Relaxed structures from a DFT study of Ta(HI)NI adsorbed on N-terminated ε-TaN(10-11)

They can include metastable forms and reference structures, such as a clean host or a free molecule. Learned potentials proposed many of the starting structures, and made any amorphous part.

A slab (HI2N49Ta49), relaxed in rev-vdW-DF2 with the first 56 atoms held:
101
Lattice="10.7408 0 0 0 10.4199 0 0 0 27.5" pbc="T T F"
N 3.712 1.023 6
N 9.083 3.628 6
N 3.712 6.233 6
N 9.083 8.838 6
Ta 5.541 0 6.553
Ta 0.17 2.605 6.553
Ta 5.541 5.21 6.553
Ta 0.17 7.815 6.553
Ta 2.224 0 6.961
N 7.594 0.559 6.961
Ta 7.594 2.605 6.961
N 2.224 3.164 6.961
Ta 2.224 5.21 6.961
N 7.594 5.769 6.961
Ta 7.594 7.815 6.961
N 2.224 8.374 6.961
Ta 9.648 0 7.369
Ta 4.277 2.605 7.369
Ta 9.648 5.21 7.369
Ta 4.277 7.815 7.369
N 0.735 1.023 7.922
N 6.106 3.628 7.922
N 0.735 6.233 7.922
N 6.106 8.838 7.922
N 5.292 1.023 8.447
N 10.662 3.628 8.447
N 5.292 6.233 8.447
N 10.662 8.838 8.447
Ta 7.12 0 9
Ta 1.75 2.605 9
Ta 7.12 5.21 9
Ta 1.75 7.815 9
Ta 3.803 0 9.408
N 9.174 0.559 9.408
Ta 9.174 2.605 9.408
N 3.803 3.164 9.408
Ta 3.803 5.21 9.408
N 9.174 5.769 9.408
Ta 9.174 7.815 9.408
N 3.803 8.374 9.408
Ta 0.486 0 9.816
Ta 5.857 2.605 9.816
Ta 0.486 5.21 9.816
Ta 5.857 7.815 9.816
N 2.315 1.023 10.369
N 7.685 3.628 10.369
N 2.315 6.233 10.369
N 7.685 8.838 10.369
N 6.872 1.023 10.894
N 1.501 3.628 10.894
N 6.872 6.233 10.894
N 1.501 8.838 10.894
Ta 8.7 0 11.447
Ta 3.33 2.605 11.447
Ta 8.7 5.21 11.447
Ta 3.33 7.815 11.447
N 5.379 3.166 11.844
N 5.389 8.371 11.848
N 0.007 0.554 11.852
Ta 0.008 2.599 11.862
Ta 5.386 5.207 11.862
N 0.021 5.748 11.867
Ta 0.031 7.789 11.85
Ta 5.394 10.413 11.863
Ta 7.441 2.581 12.266
Ta 2.085 5.225 12.28
Ta 7.453 7.816 12.263
Ta 2.061 10.414 12.27
N 3.881 1.016 12.785
N 9.257 3.624 12.809
N 3.901 6.249 12.803
N 9.294 8.825 12.787
N 8.419 6.202 13.333
N 3.057 8.824 13.347
N 8.44 0.977 13.367
N 3.02 3.604 13.351
Ta 4.892 2.609 13.878
Ta 10.362 5.194 13.947
Ta 4.995 7.851 13.917
Ta 10.364 10.403 13.922
N 1.637 0.566 14.345
Ta 1.465 2.58 14.261
N 6.953 3.16 14.257
Ta 6.889 5.22 14.295
N 1.651 5.803 14.333
Ta 1.508 7.804 14.273
N 7.043 8.415 14.31
Ta 6.871 10.409 14.263
Ta 3.74 0.026 14.596
Ta 9.112 7.829 14.591
Ta 9.033 2.571 14.704
Ta 3.768 5.212 14.666
N 0.007 3.562 15.149
N 5.427 6.271 15.12
N 0.005 8.781 15.166
N 5.402 1.021 15.343
N 4.692 3.702 15.693
Ta 6.341 2.612 16.172
I 8.706 1.813 17.538
I 5.579 4.239 18.452
H 6.645 4.018 19.691

A slab (HI2N49Ta49), relaxed in rev-vdW-DF2 with the first 56 atoms held:
101
Lattice="10.7408 0 0 0 10.4199 0 0 0 27.5" pbc="T T F"
N 3.712 1.023 6
N 9.083 3.628 6
N 3.712 6.233 6
N 9.083 8.838 6
Ta 5.541 0 6.553
Ta 0.17 2.605 6.553
Ta 5.541 5.21 6.553
Ta 0.17 7.815 6.553
Ta 2.224 0 6.961
N 7.594 0.559 6.961
Ta 7.594 2.605 6.961
N 2.224 3.164 6.961
Ta 2.224 5.21 6.961
N 7.594 5.769 6.961
Ta 7.594 7.815 6.961
N 2.224 8.374 6.961
Ta 9.648 0 7.369
Ta 4.277 2.605 7.369
Ta 9.648 5.21 7.369
Ta 4.277 7.815 7.369
N 0.735 1.023 7.922
N 6.106 3.628 7.922
N 0.735 6.233 7.922
N 6.106 8.838 7.922
N 5.292 1.023 8.447
N 10.662 3.628 8.447
N 5.292 6.233 8.447
N 10.662 8.838 8.447
Ta 7.12 0 9
Ta 1.75 2.605 9
Ta 7.12 5.21 9
Ta 1.75 7.815 9
Ta 3.803 0 9.408
N 9.174 0.559 9.408
Ta 9.174 2.605 9.408
N 3.803 3.164 9.408
Ta 3.803 5.21 9.408
N 9.174 5.769 9.408
Ta 9.174 7.815 9.408
N 3.803 8.374 9.408
Ta 0.486 0 9.816
Ta 5.857 2.605 9.816
Ta 0.486 5.21 9.816
Ta 5.857 7.815 9.816
N 2.315 1.023 10.369
N 7.685 3.628 10.369
N 2.315 6.233 10.369
N 7.685 8.838 10.369
N 6.872 1.023 10.894
N 1.501 3.628 10.894
N 6.872 6.233 10.894
N 1.501 8.838 10.894
Ta 8.7 0 11.447
Ta 3.33 2.605 11.447
Ta 8.7 5.21 11.447
Ta 3.33 7.815 11.447
N 0.022 0.578 11.801
Ta 5.39 10.416 11.844
Ta 0.005 2.607 11.86
N 5.386 3.162 11.858
Ta 5.387 5.204 11.85
N 0.006 5.756 11.86
Ta 0.023 7.799 11.861
N 5.385 8.377 11.862
Ta 2.088 10.413 12.248
Ta 7.444 2.613 12.28
Ta 2.059 5.204 12.267
Ta 7.441 7.815 12.275
N 3.92 1.024 12.789
N 9.25 3.628 12.823
N 3.893 6.231 12.793
N 9.278 8.833 12.792
N 8.432 0.985 13.311
N 3.029 3.599 13.347
N 3.031 8.797 13.336
N 8.415 6.2 13.401
Ta 10.411 10.414 13.846
Ta 4.984 2.618 13.948
Ta 10.351 5.163 13.934
Ta 4.959 7.855 13.931
N 1.675 0.588 14.274
Ta 1.466 2.594 14.272
N 6.973 3.222 14.29
Ta 6.829 5.218 14.258
N 1.613 5.789 14.322
Ta 1.475 7.809 14.287
N 6.969 8.436 14.286
Ta 6.943 0.03 14.434
Ta 3.741 0.031 14.601
Ta 3.713 5.255 14.595
Ta 9.025 2.437 14.726
Ta 9.018 7.906 14.685
N 5.324 1.01 15.186
N 10.696 3.538 15.164
N 5.346 6.203 15.16
N 0.037 8.869 15.241
N 8.115 1.062 15.991
Ta 9.427 10.176 16.375
I 8.582 7.655 17.537
I 0.992 0.547 17.876
H 1.527 9.835 19.007

A slab (HI2N49Ta49), relaxed in rev-vdW-DF2 with the first 56 atoms held:
101
Lattice="10.7408 0 0 0 10.4199 0 0 0 27.5" pbc="T T F"
N 3.712 1.023 6
N 9.083 3.628 6
N 3.712 6.233 6
N 9.083 8.838 6
Ta 5.541 0 6.553
Ta 0.17 2.605 6.553
Ta 5.541 5.21 6.553
Ta 0.17 7.815 6.553
Ta 2.224 0 6.961
N 7.594 0.559 6.961
Ta 7.594 2.605 6.961
N 2.224 3.164 6.961
Ta 2.224 5.21 6.961
N 7.594 5.769 6.961
Ta 7.594 7.815 6.961
N 2.224 8.374 6.961
Ta 9.648 0 7.369
Ta 4.277 2.605 7.369
Ta 9.648 5.21 7.369
Ta 4.277 7.815 7.369
N 0.735 1.023 7.922
N 6.106 3.628 7.922
N 0.735 6.233 7.922
N 6.106 8.838 7.922
N 5.292 1.023 8.447
N 10.662 3.628 8.447
N 5.292 6.233 8.447
N 10.662 8.838 8.447
Ta 7.12 0 9
Ta 1.75 2.605 9
Ta 7.12 5.21 9
Ta 1.75 7.815 9
Ta 3.803 0 9.408
N 9.174 0.559 9.408
Ta 9.174 2.605 9.408
N 3.803 3.164 9.408
Ta 3.803 5.21 9.408
N 9.174 5.769 9.408
Ta 9.174 7.815 9.408
N 3.803 8.374 9.408
Ta 0.486 0 9.816
Ta 5.857 2.605 9.816
Ta 0.486 5.21 9.816
Ta 5.857 7.815 9.816
N 2.315 1.023 10.369
N 7.685 3.628 10.369
N 2.315 6.233 10.369
N 7.685 8.838 10.369
N 6.872 1.023 10.894
N 1.501 3.628 10.894
N 6.872 6.233 10.894
N 1.501 8.838 10.894
Ta 8.7 0 11.447
Ta 3.33 2.605 11.447
Ta 8.7 5.21 11.447
Ta 3.33 7.815 11.447
N 0.028 0.577 11.814
Ta 5.389 5.2 11.844
N 5.381 8.379 11.848
Ta 5.386 0.003 11.851
Ta 0.007 2.608 11.854
N 5.388 3.16 11.856
N 0.009 5.756 11.865
Ta 0.023 7.799 11.867
Ta 7.446 2.612 12.272
Ta 2.057 5.207 12.268
Ta 7.436 7.82 12.269
Ta 2.087 10.411 12.257
N 3.91 1.036 12.788
N 9.248 3.627 12.816
N 3.897 6.226 12.786
N 9.276 8.832 12.799
N 8.433 0.991 13.31
N 3.03 3.602 13.333
N 8.414 6.203 13.364
N 3.052 8.78 13.38
Ta 4.979 2.604 13.943
Ta 10.346 5.166 13.943
Ta 4.981 7.817 13.897
Ta 10.377 10.391 13.863
N 1.637 0.603 14.241
Ta 1.471 2.597 14.269
N 6.97 3.217 14.277
Ta 6.849 5.208 14.257
N 1.621 5.782 14.331
Ta 1.472 7.798 14.343
N 6.974 8.428 14.276
Ta 6.958 0.029 14.415
Ta 3.727 0.031 14.645
Ta 3.718 5.225 14.582
Ta 9.011 2.465 14.723
Ta 9.029 7.844 14.661
N 5.355 6.193 15.146
N 5.345 0.99 15.177
N 10.695 3.52 15.158
N 10.699 8.858 15.245
N 8.128 1.153 16.042
Ta 9.423 10.27 16.446
I 3.005 8.747 16.807
H 0.106 0.854 16.857
I 8.302 7.867 17.464

A slab (HI2N49Ta49), relaxed in rev-vdW-DF2 with the first 56 atoms held:
101
Lattice="10.7408 0 0 0 10.4199 0 0 0 27.5" pbc="T T F"
N 3.712 1.023 6
N 9.083 3.628 6
N 3.712 6.233 6
N 9.083 8.838 6
Ta 5.541 0 6.553
Ta 0.17 2.605 6.553
Ta 5.541 5.21 6.553
Ta 0.17 7.815 6.553
Ta 2.224 0 6.961
N 7.594 0.559 6.961
Ta 7.594 2.605 6.961
N 2.224 3.164 6.961
Ta 2.224 5.21 6.961
N 7.594 5.769 6.961
Ta 7.594 7.815 6.961
N 2.224 8.374 6.961
Ta 9.648 0 7.369
Ta 4.277 2.605 7.369
Ta 9.648 5.21 7.369
Ta 4.277 7.815 7.369
N 0.735 1.023 7.922
N 6.106 3.628 7.922
N 0.735 6.233 7.922
N 6.106 8.838 7.922
N 5.292 1.023 8.447
N 10.662 3.628 8.447
N 5.292 6.233 8.447
N 10.662 8.838 8.447
Ta 7.12 0 9
Ta 1.75 2.605 9
Ta 7.12 5.21 9
Ta 1.75 7.815 9
Ta 3.803 0 9.408
N 9.174 0.559 9.408
Ta 9.174 2.605 9.408
N 3.803 3.164 9.408
Ta 3.803 5.21 9.408
N 9.174 5.769 9.408
Ta 9.174 7.815 9.408
N 3.803 8.374 9.408
Ta 0.486 0 9.816
Ta 5.857 2.605 9.816
Ta 0.486 5.21 9.816
Ta 5.857 7.815 9.816
N 2.315 1.023 10.369
N 7.685 3.628 10.369
N 2.315 6.233 10.369
N 7.685 8.838 10.369
N 6.872 1.023 10.894
N 1.501 3.628 10.894
N 6.872 6.233 10.894
N 1.501 8.838 10.894
Ta 8.7 0 11.447
Ta 3.33 2.605 11.447
Ta 8.7 5.21 11.447
Ta 3.33 7.815 11.447
N 0.006 0.553 11.848
N 5.38 3.168 11.836
Ta 0.03 7.791 11.849
N 5.387 8.37 11.846
Ta 0.011 2.602 11.861
Ta 5.389 5.212 11.864
N 0.022 5.75 11.868
Ta 5.397 10.411 11.862
Ta 7.436 2.584 12.264
Ta 2.083 5.222 12.286
Ta 7.448 7.817 12.264
Ta 2.062 10.414 12.269
N 3.881 1.018 12.785
N 9.255 3.633 12.798
N 3.899 6.244 12.81
N 9.29 8.829 12.781
N 8.425 6.209 13.322
N 3.051 8.816 13.346
N 8.443 0.973 13.409
N 3.018 3.604 13.352
Ta 4.889 2.617 13.865
Ta 10.355 5.203 13.947
Ta 4.995 7.854 13.917
Ta 10.374 10.396 13.905
N 6.939 3.181 14.229
N 1.638 0.567 14.339
Ta 1.457 2.582 14.266
Ta 6.899 5.24 14.311
N 1.654 5.801 14.338
Ta 1.504 7.799 14.271
N 7.046 8.389 14.321
Ta 6.863 10.392 14.294
Ta 3.748 0.022 14.589
Ta 9.109 7.821 14.585
Ta 9.016 2.618 14.68
Ta 3.781 5.204 14.681
N 5.416 6.284 15.123
N 10.734 3.559 15.163
N 0.006 8.787 15.16
N 5.372 1.028 15.32
N 4.721 3.708 15.704
Ta 6.361 2.631 16.137
I 8.459 0.752 16.932
I 7.488 4.606 17.865
H 6.724 4.608 19.408

A slab (HI2N49Ta49), relaxed in rev-vdW-DF2 with the first 56 atoms held:
101
Lattice="10.7408 0 0 0 10.4199 0 0 0 27.5" pbc="T T F"
N 3.712 1.023 6
N 9.083 3.628 6
N 3.712 6.233 6
N 9.083 8.838 6
Ta 5.541 0 6.553
Ta 0.17 2.605 6.553
Ta 5.541 5.21 6.553
Ta 0.17 7.815 6.553
Ta 2.224 0 6.961
N 7.594 0.559 6.961
Ta 7.594 2.605 6.961
N 2.224 3.164 6.961
Ta 2.224 5.21 6.961
N 7.594 5.769 6.961
Ta 7.594 7.815 6.961
N 2.224 8.374 6.961
Ta 9.648 0 7.369
Ta 4.277 2.605 7.369
Ta 9.648 5.21 7.369
Ta 4.277 7.815 7.369
N 0.735 1.023 7.922
N 6.106 3.628 7.922
N 0.735 6.233 7.922
N 6.106 8.838 7.922
N 5.292 1.023 8.447
N 10.662 3.628 8.447
N 5.292 6.233 8.447
N 10.662 8.838 8.447
Ta 7.12 0 9
Ta 1.75 2.605 9
Ta 7.12 5.21 9
Ta 1.75 7.815 9
Ta 3.803 0 9.408
N 9.174 0.559 9.408
Ta 9.174 2.605 9.408
N 3.803 3.164 9.408
Ta 3.803 5.21 9.408
N 9.174 5.769 9.408
Ta 9.174 7.815 9.408
N 3.803 8.374 9.408
Ta 0.486 0 9.816
Ta 5.857 2.605 9.816
Ta 0.486 5.21 9.816
Ta 5.857 7.815 9.816
N 2.315 1.023 10.369
N 7.685 3.628 10.369
N 2.315 6.233 10.369
N 7.685 8.838 10.369
N 6.872 1.023 10.894
N 1.501 3.628 10.894
N 6.872 6.233 10.894
N 1.501 8.838 10.894
Ta 8.7 0 11.447
Ta 3.33 2.605 11.447
Ta 8.7 5.21 11.447
Ta 3.33 7.815 11.447
N 0.012 0.555 11.846
N 0.013 5.775 11.847
Ta 5.381 10.413 11.834
Ta 0.024 2.593 11.861
N 5.386 3.155 11.861
Ta 5.393 5.193 11.854
Ta 0.013 7.817 11.862
N 5.38 8.374 11.852
Ta 7.438 7.804 12.245
Ta 7.444 2.61 12.28
Ta 2.072 5.218 12.259
Ta 2.07 10.408 12.269
N 3.917 1.016 12.798
N 9.275 3.629 12.791
N 3.902 6.229 12.786
N 9.271 8.853 12.799
N 3.049 3.612 13.331
N 8.398 6.174 13.349
N 8.404 0.999 13.362
N 3.019 8.796 13.352
Ta 10.357 0.039 13.927
Ta 4.999 2.6 13.948
Ta 10.37 5.22 13.906
Ta 4.954 7.836 13.917
N 6.952 8.361 14.241
N 1.645 0.584 14.31
Ta 1.528 2.613 14.258
N 7.012 3.206 14.334
Ta 6.843 5.21 14.273
N 1.646 5.844 14.303
Ta 1.431 7.85 14.306
Ta 6.934 10.348 14.388
Ta 3.746 0.033 14.608
Ta 3.718 5.249 14.592
Ta 9.029 7.805 14.617
Ta 9.095 2.621 14.661
N 0.059 3.639 15.113
N 5.387 0.961 15.189
N 5.344 6.2 15.16
N 10.695 8.843 15.318
N 9.821 1.093 15.749
Ta 9.184 9.885 16.45
I 8.386 7.257 17.408
I 7.213 0.818 18.029
H 7.762 0.954 19.627
